Relaxed structures from a DFT study of an N vacancy near the interface of Si3N4 on the polar faces of Al0.25Ga0.75N

They can include metastable forms and reference structures, such as a clean host or a free molecule. Learned potentials proposed many of the starting structures, and made any amorphous part.

A periodic cell (Al20Ga55H21N145Si50, charge -4, net moment 1 μB), relaxed in r2SCAN:
291
Lattice="11.4786 0 0 -0.4415 11.4701 0 -0.3003 -0.2072 23.7841" pbc="T T T"
H 7.321 10.392 0.039
N 0.034 6.628 0.511
N 10.078 1.228 0.738
N 9.153 4.394 0.672
N 6.948 1.984 0.804
N 3.803 2.711 0.813
N 0.738 3.497 0.821
N 6.073 5.023 0.756
N 2.089 8.905 0.845
N 4.281 11.072 0.768
N 3.082 5.801 0.937
N 8.28 7.373 0.905
N 5.214 8.039 0.903
N 10.517 9.701 0.858
N 1.599 0.423 0.98
N 7.443 10.425 1.04
Ga 8.704 2.478 1.303
Ga 10.123 7.856 1.325
Ga 6.509 0.283 1.443
Ga 3.327 0.895 1.436
Al 0.336 1.668 1.391
Ga 5.654 3.188 1.402
Ga 2.544 4.088 1.443
Ga 10.933 4.856 1.387
Ga 7.829 5.568 1.434
Al 4.744 6.263 1.442
Ga 1.765 7.045 1.37
Al 0.799 10.195 1.433
Al 9.209 10.992 1.415
Ga 6.963 8.633 1.538
Ga 3.871 9.33 1.494
N 0.34 1.755 3.313
N 8.742 2.529 3.316
N 10.944 4.837 3.308
N 10.084 7.84 3.292
N 0.836 10.072 3.341
N 9.197 10.92 3.312
N 6.503 0.207 3.391
N 3.469 0.956 3.385
N 5.629 3.328 3.36
N 2.552 4.058 3.397
N 7.801 5.553 3.361
N 4.801 6.33 3.365
N 1.716 7.112 3.368
N 6.92 8.614 3.449
N 3.87 9.32 3.42
Ga 1.661 0.443 3.94
Al 3.018 5.828 3.925
Ga 10.066 1.248 3.971
Ga 6.965 2.02 3.961
Ga 3.876 2.757 3.994
Ga 0.782 3.519 3.984
Ga 9.18 4.294 3.972
Al 6.068 5.06 3.973
Ga -0.057 6.6 3.991
Ga 8.313 7.346 3.98
Al 5.193 8.08 4.014
Al 2.112 8.854 4.007
Ga 10.524 9.637 3.967
Ga 7.427 10.43 4.008
Ga 4.32 11.146 4.044
N 2.979 5.846 5.847
N 1.676 0.452 5.914
N 10.077 1.222 5.928
N 6.962 1.96 5.925
N 3.877 2.751 5.933
N 0.759 3.547 5.936
N 9.241 4.307 5.919
N 6.091 5.048 5.855
N -0.044 6.557 5.942
N 8.321 7.367 5.914
N 5.173 8.138 5.889
N 2.145 8.852 5.906
N 10.522 9.644 5.912
N 7.403 10.459 5.954
N 4.351 11.131 5.992
Ga 8.744 2.502 6.534
Ga 5.65 3.267 6.548
Ga 2.551 4.053 6.535
Al 10.971 4.809 6.546
Ga 7.862 5.567 6.508
Ga 4.757 6.327 6.515
Al 1.7 7.095 6.508
Ga 6.963 8.643 6.527
Al 3.873 9.37 6.531
Al 6.527 0.218 6.554
Ga 3.433 0.965 6.579
Ga 0.366 1.738 6.581
Ga 10.101 7.867 6.564
Ga 0.806 10.139 6.594
Ga 9.202 10.908 6.589
N 6.519 0.229 8.447
N 10.986 4.798 8.433
N 7.822 5.562 8.429
N 1.712 7.1 8.389
N 3.906 9.342 8.412
N 3.402 1.005 8.534
N 0.403 1.701 8.545
N 8.744 2.503 8.472
N 5.618 3.301 8.498
N 2.602 4.007 8.485
N 4.816 6.334 8.459
N 10.1 7.902 8.493
N 6.934 8.634 8.46
N 9.215 10.896 8.546
N 0.814 10.178 8.568
Ga 9.192 4.321 9.04
Al 6.102 5.061 9.046
Al 5.209 8.106 9.034
Ga 10.073 1.232 9.139
Ga 6.965 2.01 9.119
Al 3.89 2.762 9.117
Ga 3.014 5.818 9.089
Ga -0.054 6.616 9.113
Ga 8.319 7.369 9.07
Ga 2.143 8.856 9.134
Ga 7.413 10.419 9.108
Ga 4.297 11.144 9.082
Al 1.696 0.448 9.186
Ga 0.832 3.521 9.152
Ga 10.532 9.635 9.309
N 6.135 5.064 10.91
N 8.336 7.414 10.947
N 5.183 8.128 10.904
N 3.909 2.769 10.997
N 9.194 4.329 10.955
N 2.993 5.833 11.016
N 0.017 6.638 11.004
N 4.252 11.075 11.011
N 1.661 0.447 11.091
N 10.051 1.31 11.078
N 7.027 2.003 11.079
N 0.824 3.482 11.14
N 2.187 8.812 11.093
N 7.411 10.445 11.053
N 10.543 9.744 11.361
Ga 10.98 4.891 11.52
Ga 4.793 6.315 11.548
Ga 6.446 0.192 11.631
Al 8.772 2.608 11.592
Ga 5.675 3.303 11.64
Ga 7.872 5.671 11.565
Ga 6.972 8.621 11.554
Al 3.925 9.303 11.622
Ga 3.449 0.986 11.723
Al 0.342 1.705 11.658
Al 1.706 7.055 11.677
Ga 2.617 4.057 11.779
Ga 9.108 11.033 11.799
Ga 0.939 10.108 11.886
Ga 10.027 8.038 12.252
H 0.22 1.511 13.238
H 3.62 1.072 13.292
N 8.92 3.001 13.395
N 10.836 5.193 13.447
N 4.906 6.244 13.449
N 6.822 8.399 13.447
N 6.081 -0.098 13.453
N 8.143 5.891 13.482
N 5.68 3.501 13.551
N 2.987 4.255 13.644
N 1.644 7.022 13.569
N 4.04 8.797 13.587
N 9.01 0.02 13.797
H 6.642 3.692 13.822
Si 8.32 7.629 13.837
N 1.545 9.755 13.82
H 0.007 4.511 13.865
Si 9.168 4.642 13.926
H 4.25 9.743 13.948
Si -0.043 6.872 13.994
Si 4.596 4.731 14.144
Si 5.41 7.709 14.059
H 0.476 2.643 14.266
Si 2.444 8.32 14.318
H 9.322 11.008 14.334
Si 5.514 1.238 14.49
Si 8.796 1.75 14.55
Si 6.955 11.165 14.499
N 0.592 3.365 14.992
N 7.244 1.358 15.143
Si 2.223 3.869 15.099
Si 0.922 10.574 15.097
N 1.549 0.776 15.35
N 10.691 10.619 15.48
N 9.228 4.349 15.591
N 8.534 7.954 15.607
N 10.102 1.84 15.714
N 3.382 2.693 15.712
N -0.325 6.809 15.804
N 5.71 7.654 15.769
N 6.601 10.173 15.826
N 4.613 0.309 15.872
N 4.728 4.828 15.902
Si 10.639 3.456 15.983
N 2.847 8.047 16.03
Si -0.094 0.797 16.056
Si 3.037 1.13 16.159
H 9.125 5.145 16.206
N 1.989 5.226 16.241
Si 7.075 8.588 16.27
Si 9.849 7.596 16.66
Si 4.591 3.319 16.769
Si 4.405 7.902 16.785
N 1.307 10.015 16.751
Si 5.264 10.801 16.83
H 6.437 1.993 16.872
Si 3.488 5.363 17.031
Si 0.532 5.755 16.955
Si -0.354 10.2 17.113
N -0.385 4.216 17.425
N 5.739 2.337 17.541
Si 2.531 9.147 17.452
N 4.282 9.507 17.485
H 6.825 6.04 17.651
N -0.144 0.32 17.77
N 2.575 1.346 17.789
N 10.328 8.908 17.757
N 9.412 6.449 17.87
N 6.874 0.095 18.045
N 3.573 3.98 18.026
N 4.089 6.659 17.956
N 7.125 8.739 17.999
H 2.001 0.629 18.203
H 8.758 2.164 18.277
N 0.629 6.734 18.411
Si 7.95 5.999 18.597
Si 7.404 10.34 18.729
N 9.609 2.211 18.831
Si 2.724 2.734 18.759
Si 10.066 3.883 18.845
Si 5.945 1.272 18.992
Si 10.37 0.718 19.166
N 8.367 4.441 19.161
Si 10.58 6.504 19.169
N 2.116 8.827 19.189
N 9.008 10.672 19.304
Si 10.133 9.293 19.461
Si 6.525 8.108 19.56
Si 4.29 6.259 19.671
N 5.018 -0.076 19.816
N 1.363 3.054 19.777
Si 1.613 7.251 19.776
N 3.857 2.277 19.949
N 10.937 4.964 19.887
N 5.441 4.892 20.017
N 2.579 5.851 20.121
N 7.52 6.837 20.069
N 9.914 7.758 20.131
N 4.921 7.901 20.129
N 6.432 2.478 20.209
N 6.675 9.728 20.173
N 2.182 0.301 20.336
Si 7.129 4.056 20.271
Si 1.135 4.643 20.449
N -0.018 9.89 20.436
Si 1.73 10.051 20.423
Si 3.803 0.725 20.637
Si 4.922 3.352 20.601
Si 4.81 9.723 20.652
N 11.028 0.997 20.759
Si 1.144 1.599 20.815
H -0.368 10.764 20.862
Si 8.719 7.332 21.298
N 0.711 7.342 21.393
H 0.168 8.205 21.359
N 3.156 9.859 21.521
Si 7.294 10.056 21.785
N 7.35 4.313 22.018
N 8.45 0.196 22.057
N 0.765 4.788 22.161
N 9.556 5.985 22.185
N 8.214 8.684 22.169
H 7.665 0.803 22.311
N 4.087 0.929 22.319
N 1.674 2.273 22.337
N 4.512 3.628 22.252
N 5.548 10.128 22.26
Si 9.984 1.111 22.421
N 10.112 2.977 22.384
H 5.471 6.122 22.379
Si -0.16 6.21 22.482
Si 8.965 4.347 22.68
Si 5.767 4.733 22.787
Si 4.061 10.813 22.804
Si 3.407 2.395 22.873
Si 0.349 3.289 22.872
H 1.857 8.686 23.607
H 10.157 9.515 23.617
H 7.93 7.337 23.677
H 4.946 7.896 23.666

A periodic cell (Al20Ga55H21N145Si50, charge -3), relaxed in r2SCAN:
291
Lattice="11.4786 0 0 -0.4415 11.4701 0 -0.3003 -0.2072 23.7841" pbc="T T T"
H 7.414 10.401 0.069
N 0.016 6.614 0.537
N 9.14 4.401 0.683
N 6.921 1.994 0.85
N 3.787 2.714 0.816
N 0.719 3.478 0.819
N 6.055 5.028 0.772
N 4.278 11.075 0.773
N 8.268 7.372 0.923
N 5.197 8.036 0.925
N 2.075 8.898 0.871
N 10.499 9.701 0.914
N 1.602 0.413 1.038
N 3.063 5.793 0.969
N 7.435 10.415 1.078
N 10.015 1.219 1.163
Ga 10.111 7.855 1.332
Ga 3.324 0.896 1.448
Al 0.297 1.641 1.393
Ga 8.676 2.476 1.355
Ga 5.627 3.193 1.418
Ga 2.512 4.073 1.441
Ga 10.919 4.822 1.386
Ga 7.817 5.564 1.442
Ga 1.749 7.037 1.383
Ga 6.512 0.279 1.451
Al 4.727 6.26 1.457
Ga 6.947 8.63 1.549
Ga 3.858 9.336 1.503
Al 0.784 10.191 1.464
Al 9.188 10.975 1.532
N 10.933 4.822 3.316
N 10.077 7.814 3.308
N 6.498 0.192 3.414
N 3.474 0.947 3.407
N 0.367 1.752 3.362
N 8.693 2.553 3.399
N 5.605 3.324 3.384
N 2.539 4.05 3.407
N 7.789 5.552 3.376
N 4.79 6.32 3.383
N 1.705 7.101 3.388
N 3.862 9.312 3.436
N 0.825 10.056 3.377
N 9.175 10.85 3.419
N 6.904 8.597 3.468
Ga 1.659 0.435 3.944
Ga 10.055 1.24 3.897
Al 3.009 5.814 3.924
Ga 6.938 2.013 3.982
Ga 3.857 2.749 4.003
Ga 0.776 3.505 3.994
Ga 9.165 4.297 3.994
Al 6.058 5.051 3.982
Ga -0.065 6.58 3.997
Ga 8.301 7.337 3.985
Al 5.181 8.066 4.023
Al 2.104 8.842 4.021
Ga 10.523 9.604 4.002
Ga 7.404 10.407 4.043
Ga 4.316 11.136 4.054
N 1.673 0.431 5.935
N 10.071 1.208 5.917
N 9.235 4.306 5.946
N 6.085 5.032 5.87
N 2.974 5.828 5.859
N 8.315 7.352 5.928
N 5.166 8.116 5.906
N 2.14 8.834 5.926
N 10.524 9.618 5.947
N 6.943 1.942 5.955
N 3.864 2.737 5.952
N 0.751 3.537 5.956
N -0.052 6.541 5.954
N 7.386 10.437 5.99
N 4.341 11.113 6.011
Ga 8.743 2.483 6.513
Ga 2.542 4.037 6.54
Ga 7.852 5.553 6.519
Ga 4.75 6.305 6.522
Al 1.694 7.076 6.511
Ga 6.955 8.621 6.535
Al 3.868 9.35 6.539
Al 6.515 0.198 6.569
Ga 3.425 0.947 6.584
Ga 0.353 1.719 6.566
Ga 5.638 3.252 6.553
Al 10.966 4.796 6.556
Ga 10.095 7.846 6.575
Ga 0.805 10.122 6.604
Ga 9.198 10.9 6.573
N 10.985 4.782 8.444
N 7.811 5.539 8.445
N 1.708 7.076 8.396
N 3.904 9.315 8.424
N 6.513 0.201 8.467
N 3.402 0.981 8.55
N 0.403 1.681 8.549
N 8.745 2.483 8.466
N 5.611 3.275 8.511
N 2.598 3.986 8.497
N 4.816 6.299 8.477
N 10.096 7.879 8.505
N 6.931 8.605 8.47
N 9.213 10.877 8.544
N 0.813 10.16 8.585
Ga 9.19 4.3 9.031
Al 5.207 8.073 9.034
Ga 10.073 1.213 9.127
Ga 6.97 1.988 9.097
Al 3.882 2.739 9.114
Ga 0.825 3.501 9.147
Al 6.1 5.023 9.064
Ga 3.009 5.797 9.091
Ga -0.057 6.596 9.117
Ga 8.316 7.343 9.071
Ga 2.14 8.831 9.132
Ga 7.416 10.39 9.097
Ga 4.289 11.115 9.084
Al 1.694 0.431 9.194
Ga 10.528 9.617 9.299
N 9.197 4.311 10.946
N 8.332 7.382 10.945
N 5.183 8.076 10.906
N 3.901 2.742 11.008
N 6.136 4.987 10.954
N 2.993 5.811 11.024
N 0.012 6.623 11.008
N 4.25 11.034 11.024
N 1.678 0.435 11.122
N 10.053 1.291 11.072
N 7.034 1.975 11.065
N 0.821 3.467 11.141
N 2.183 8.784 11.088
N 7.416 10.411 11.05
N 10.546 9.73 11.354
Ga 10.976 4.875 11.52
Ga 4.795 6.265 11.55
Ga 6.97 8.585 11.544
Ga 6.458 0.162 11.586
Al 8.778 2.595 11.575
Ga 5.668 3.223 11.621
Ga 7.883 5.644 11.571
Al 3.921 9.251 11.616
Ga 3.467 0.956 11.723
Al 0.339 1.694 11.662
Al 1.7 7.035 11.677
Ga 2.603 4.044 11.773
Ga 9.111 11.016 11.784
Ga 0.945 10.081 11.88
Ga 10.034 8.02 12.245
H 0.194 1.526 13.241
H 3.723 1.126 13.298
N 6.09 0.038 13.419
N 8.889 3.015 13.374
N 10.831 5.185 13.446
N 5.012 6.105 13.446
N 6.811 8.368 13.431
N 8.145 5.89 13.483
N 2.981 4.237 13.64
N 1.642 7.002 13.57
N 4.055 8.701 13.569
N 5.594 3.149 13.711
N 9.005 0.036 13.783
Si 8.324 7.631 13.831
N 1.594 9.751 13.791
H 6.574 3.391 13.906
H 0.003 4.508 13.868
Si 9.164 4.643 13.93
Si -0.046 6.865 13.995
H 4.287 9.631 13.953
Si 5.436 7.618 14.055
Si 4.573 4.65 14.19
H 0.485 2.671 14.268
Si 2.447 8.296 14.316
H 9.318 11.018 14.322
Si 5.608 1.367 14.443
Si 8.824 1.769 14.529
Si 6.953 11.208 14.473
N 0.597 3.378 15.007
N 7.263 1.412 15.139
Si 2.212 3.905 15.113
Si 0.959 10.587 15.055
N 1.593 0.796 15.282
N 10.723 10.641 15.402
N 9.218 4.343 15.593
N 8.532 7.974 15.591
N 10.125 1.855 15.668
N 3.42 2.752 15.695
N 4.679 0.475 15.765
N -0.329 6.818 15.792
N 5.714 7.665 15.76
N 6.598 10.204 15.777
N 4.75 4.854 15.915
Si -0.061 0.817 15.984
Si 10.638 3.47 15.997
N 2.844 8.044 16.024
Si 3.052 1.189 16.111
H 9.102 5.141 16.205
N 1.995 5.258 16.238
Si 7.074 8.616 16.251
Si 9.846 7.611 16.65
N 1.312 10.037 16.707
Si 4.598 3.367 16.814
Si 4.411 7.951 16.77
Si 5.289 10.885 16.78
H 6.475 2.074 16.908
Si 3.492 5.415 17.034
Si 0.532 5.78 16.959
Si -0.355 10.222 17.052
N -0.378 4.248 17.422
Si 2.523 9.176 17.434
N 4.26 9.601 17.383
N 5.755 2.396 17.56
H 6.833 6.061 17.648
N -0.126 0.351 17.682
N 2.597 1.386 17.743
N 10.332 8.937 17.713
N 9.415 6.471 17.865
N 6.859 0.143 18.018
N 3.57 4.03 18.03
N 4.103 6.71 17.952
N 7.106 8.783 17.972
H 2.046 0.655 18.166
H 8.698 2.229 18.252
N 0.631 6.77 18.404
Si 7.953 6.027 18.602
N 9.595 2.251 18.726
Si 7.396 10.384 18.709
Si 2.751 2.76 18.753
Si 10.063 3.916 18.843
Si 5.925 1.312 19.012
Si 10.372 0.764 19.055
N 8.374 4.477 19.179
Si 10.584 6.533 19.172
N 2.131 8.856 19.167
N 9.017 10.716 19.222
Si 10.135 9.332 19.422
Si 6.535 8.149 19.549
Si 4.299 6.296 19.677
N 5.035 -0.069 19.815
N 1.417 3.098 19.772
Si 1.615 7.282 19.777
N 3.931 2.27 19.89
N 10.952 4.99 19.88
N 5.441 4.92 20.018
N 2.589 5.894 20.123
N 7.525 6.878 20.06
N 9.913 7.802 20.112
N 4.929 7.943 20.112
N 6.458 2.506 20.228
N 6.694 9.763 20.16
N 2.206 0.333 20.299
Si 7.136 4.092 20.293
N -0.009 9.93 20.381
Si 1.739 10.084 20.402
Si 1.149 4.67 20.468
Si 3.823 0.734 20.638
N 11.058 1.07 20.601
Si 4.936 3.374 20.609
Si 4.822 9.746 20.657
Si 1.17 1.631 20.776
H -0.357 10.8 20.807
Si 8.726 7.375 21.3
N 0.701 7.359 21.396
H 0.144 8.213 21.361
N 3.157 9.886 21.511
Si 7.308 10.099 21.782
N 8.498 0.21 21.994
N 7.331 4.363 22.034
H 7.743 0.897 22.066
N 4.499 3.644 22.25
N 0.76 4.784 22.174
N 9.55 6.027 22.188
N 8.211 8.715 22.175
N 4.093 0.949 22.317
Si 10.156 1.047 22.273
N 1.685 2.288 22.31
N 10.078 3.022 22.339
N 5.553 10.149 22.256
H 5.425 6.144 22.406
Si -0.17 6.206 22.489
Si 8.958 4.363 22.677
Si 5.747 4.755 22.8
Si 4.067 10.83 22.806
Si 3.393 2.407 22.873
Si 0.301 3.249 22.861
H 1.834 8.689 23.633
H 7.922 7.332 23.693
H 4.933 7.891 23.688
H 10.125 9.576 23.677

A periodic cell (Al20Ga55H21N145Si50, charge -2, net moment 1 μB), relaxed in r2SCAN:
291
Lattice="11.4786 0 0 -0.4415 11.4701 0 -0.3003 -0.2072 23.7841" pbc="T T T"
H 7.337 10.372 0.044
N 0.025 6.625 0.532
N 9.157 4.399 0.681
N 10.082 1.227 0.772
N 6.952 1.987 0.821
N 3.804 2.714 0.82
N 0.739 3.501 0.827
N 6.072 5.026 0.767
N 4.284 11.077 0.771
N 8.282 7.371 0.916
N 5.216 8.04 0.914
N 2.092 8.903 0.853
N 10.519 9.7 0.867
N 1.601 0.424 0.991
N 3.079 5.801 0.954
N 7.446 10.422 1.046
Ga 8.712 2.472 1.307
Ga 10.12 7.861 1.329
Ga 6.515 0.279 1.441
Ga 3.33 0.896 1.438
Al 0.334 1.667 1.395
Ga 5.654 3.189 1.406
Ga 2.545 4.086 1.448
Ga 10.934 4.848 1.389
Ga 7.827 5.566 1.439
Ga 1.765 7.045 1.376
Al 0.802 10.195 1.437
Al 9.212 10.993 1.424
Al 4.743 6.264 1.45
Ga 6.965 8.633 1.544
Ga 3.874 9.334 1.497
N 0.343 1.751 3.325
N 8.744 2.523 3.33
N 10.945 4.834 3.31
N 10.085 7.832 3.296
N 0.836 10.067 3.348
N 9.198 10.909 3.325
N 6.506 0.198 3.394
N 3.472 0.949 3.392
N 5.63 3.32 3.368
N 2.553 4.051 3.404
N 7.806 5.546 3.368
N 4.804 6.324 3.374
N 1.715 7.107 3.376
N 3.873 9.315 3.426
N 6.924 8.605 3.457
Ga 1.663 0.439 3.939
Al 3.021 5.821 3.925
Ga 10.069 1.239 3.969
Ga 6.965 2.012 3.959
Ga 3.876 2.75 3.996
Ga 0.785 3.513 3.984
Ga 9.181 4.287 3.973
Al 6.07 5.052 3.976
Ga -0.054 6.596 3.995
Ga 8.314 7.338 3.982
Al 5.196 8.072 4.018
Al 2.113 8.849 4.01
Ga 10.528 9.63 3.969
Ga 7.428 10.422 4.009
Ga 4.322 11.139 4.045
N 1.677 0.44 5.919
N 10.08 1.211 5.931
N 6.963 1.947 5.929
N 3.876 2.739 5.94
N 0.759 3.536 5.939
N 9.242 4.298 5.922
N 6.093 5.034 5.86
N 2.982 5.834 5.852
N -0.045 6.547 5.945
N 8.324 7.353 5.918
N 5.175 8.121 5.896
N 2.145 8.842 5.913
N 10.524 9.631 5.915
N 7.405 10.444 5.958
N 4.351 11.119 5.997
Ga 8.747 2.491 6.527
Ga 5.651 3.253 6.546
Ga 2.552 4.042 6.534
Al 10.972 4.798 6.546
Ga 7.861 5.553 6.511
Ga 4.76 6.309 6.52
Al 1.702 7.083 6.508
Ga 6.964 8.628 6.525
Al 3.875 9.354 6.533
Al 6.529 0.202 6.553
Ga 3.434 0.951 6.579
Ga 0.369 1.726 6.579
Ga 10.103 7.855 6.565
Ga 0.808 10.128 6.595
Ga 9.204 10.895 6.584
N 10.988 4.783 8.432
N 7.819 5.54 8.436
N 1.714 7.081 8.391
N 3.909 9.319 8.417
N 6.522 0.205 8.451
N 3.406 0.984 8.54
N 0.408 1.685 8.549
N 8.75 2.486 8.467
N 5.619 3.276 8.501
N 2.602 3.99 8.488
N 4.822 6.302 8.471
N 10.101 7.886 8.493
N 6.936 8.612 8.459
N 9.218 10.88 8.543
N 0.815 10.165 8.573
Ga 9.196 4.305 9.035
Al 5.211 8.077 9.03
Ga 10.077 1.216 9.133
Ga 6.973 1.99 9.1
Al 3.888 2.742 9.11
Ga 0.83 3.507 9.149
Al 6.106 5.026 9.06
Ga 3.014 5.801 9.09
Ga -0.052 6.6 9.111
Ga 8.321 7.348 9.066
Ga 2.143 8.836 9.13
Ga 7.418 10.393 9.1
Ga 4.296 11.118 9.079
Al 1.7 0.433 9.194
Ga 10.534 9.619 9.302
N 9.2 4.312 10.948
N 8.334 7.386 10.94
N 5.184 8.078 10.903
N 3.903 2.746 11.004
N 6.138 4.99 10.951
N 2.994 5.814 11.023
N 0.014 6.624 11.002
N 4.254 11.038 11.018
N 1.681 0.437 11.119
N 10.056 1.293 11.075
N 7.036 1.977 11.066
N 0.822 3.469 11.139
N 2.182 8.791 11.088
N 7.417 10.414 11.05
N 10.546 9.733 11.352
Ga 10.978 4.879 11.521
Ga 6.97 8.587 11.546
Ga 6.458 0.164 11.589
Al 8.78 2.595 11.583
Ga 5.669 3.227 11.623
Ga 7.885 5.647 11.569
Ga 4.796 6.265 11.551
Al 3.922 9.254 11.614
Ga 3.47 0.959 11.719
Al 0.343 1.696 11.665
Al 1.699 7.039 11.676
Ga 2.603 4.046 11.773
Ga 9.111 11.017 11.79
Ga 0.944 10.086 11.886
Ga 10.027 8.024 12.243
H 0.201 1.52 13.244
H 3.724 1.126 13.298
N 6.084 0.035 13.42
N 8.895 3.011 13.384
N 10.829 5.187 13.447
N 6.803 8.367 13.433
N 8.144 5.892 13.48
N 5.005 6.102 13.451
N 2.972 4.233 13.644
N 1.635 7.009 13.569
N 4.045 8.705 13.571
N 5.586 3.149 13.715
N 9.002 0.037 13.794
Si 8.318 7.633 13.831
N 1.568 9.758 13.809
H 6.564 3.39 13.917
H -0.001 4.508 13.869
Si 9.162 4.645 13.93
Si -0.053 6.866 13.994
H 4.282 9.635 13.954
Si 5.426 7.617 14.056
Si 4.564 4.647 14.196
H 0.47 2.659 14.277
Si 2.434 8.305 14.319
H 9.309 11.019 14.338
Si 5.596 1.363 14.443
Si 8.817 1.769 14.544
Si 6.946 11.208 14.477
N 0.582 3.375 15.008
N 7.25 1.41 15.145
Si 2.198 3.899 15.113
Si 0.931 10.589 15.078
N 1.566 0.796 15.316
N 10.699 10.646 15.451
N 9.212 4.35 15.594
N 8.526 7.975 15.594
N 10.106 1.854 15.707
N 3.401 2.743 15.704
N 4.666 0.468 15.769
N -0.337 6.821 15.797
N 5.706 7.661 15.763
N 6.589 10.201 15.78
N 4.735 4.844 15.926
Si -0.081 0.818 16.038
Si 10.627 3.472 16
N 2.835 8.048 16.028
Si 3.038 1.181 16.125
H 9.096 5.148 16.206
N 1.981 5.254 16.237
Si 7.066 8.613 16.251
Si 9.837 7.613 16.654
N 1.3 10.035 16.728
Si 4.575 3.357 16.825
Si 4.401 7.945 16.771
Si 5.279 10.878 16.779
H 6.45 2.066 16.908
Si 3.476 5.407 17.038
Si 0.521 5.779 16.959
Si -0.361 10.219 17.091
N -0.39 4.241 17.431
Si 2.518 9.174 17.44
N 4.257 9.594 17.395
N 5.733 2.381 17.568
N -0.137 0.344 17.749
H 6.819 6.057 17.65
N 10.319 8.931 17.739
N 2.594 1.373 17.763
N 9.405 6.468 17.867
N 6.865 0.134 18.022
N 3.541 4.022 18.041
N 4.088 6.703 17.954
N 7.105 8.776 17.976
H 2.035 0.643 18.178
H 8.737 2.192 18.307
N 0.622 6.762 18.41
Si 7.943 6.017 18.598
Si 7.396 10.373 18.713
N 9.613 2.235 18.821
Si 2.715 2.753 18.767
Si 10.062 3.907 18.855
Si 5.938 1.296 19.007
Si 10.371 0.738 19.145
N 8.365 4.463 19.17
Si 10.573 6.527 19.169
N 2.123 8.853 19.176
N 9.005 10.698 19.279
Si 10.128 9.316 19.446
Si 6.524 8.139 19.548
Si 4.289 6.29 19.674
N 5.019 -0.059 19.813
N 1.359 3.072 19.783
Si 1.608 7.277 19.778
N 3.865 2.293 19.94
N 10.936 4.99 19.892
N 5.435 4.915 20.021
N 2.576 5.881 20.123
N 7.515 6.868 20.062
N 9.908 7.784 20.126
N 4.919 7.937 20.116
N 6.433 2.498 20.223
N 6.678 9.759 20.161
N 2.182 0.326 20.323
Si 7.126 4.078 20.281
N -0.018 9.911 20.413
Si 1.73 10.075 20.413
Si 1.133 4.667 20.454
Si 3.803 0.741 20.638
Si 4.918 3.373 20.608
N 11.025 1.015 20.748
Si 4.81 9.744 20.652
Si 1.145 1.616 20.816
H -0.37 10.777 20.85
Si 8.714 7.36 21.296
N 0.701 7.366 21.404
H 0.152 8.225 21.366
N 3.154 9.882 21.516
Si 7.294 10.083 21.777
N 8.45 0.225 22.037
N 7.346 4.335 22.028
N 0.764 4.805 22.169
N 9.551 6.01 22.192
N 8.212 8.711 22.17
H 7.666 0.838 22.283
N 4.084 0.944 22.321
N 1.671 2.285 22.341
N 4.505 3.644 22.258
N 5.549 10.148 22.256
Si 9.987 1.133 22.366
N 10.11 2.994 22.382
H 5.46 6.139 22.398
Si -0.167 6.223 22.488
Si 8.962 4.365 22.685
Si 5.761 4.748 22.795
Si 4.061 10.828 22.803
Si 3.405 2.407 22.879
Si 0.348 3.302 22.876
H 1.859 8.684 23.615
H 10.154 9.519 23.627
H 7.932 7.329 23.687
H 4.95 7.894 23.678
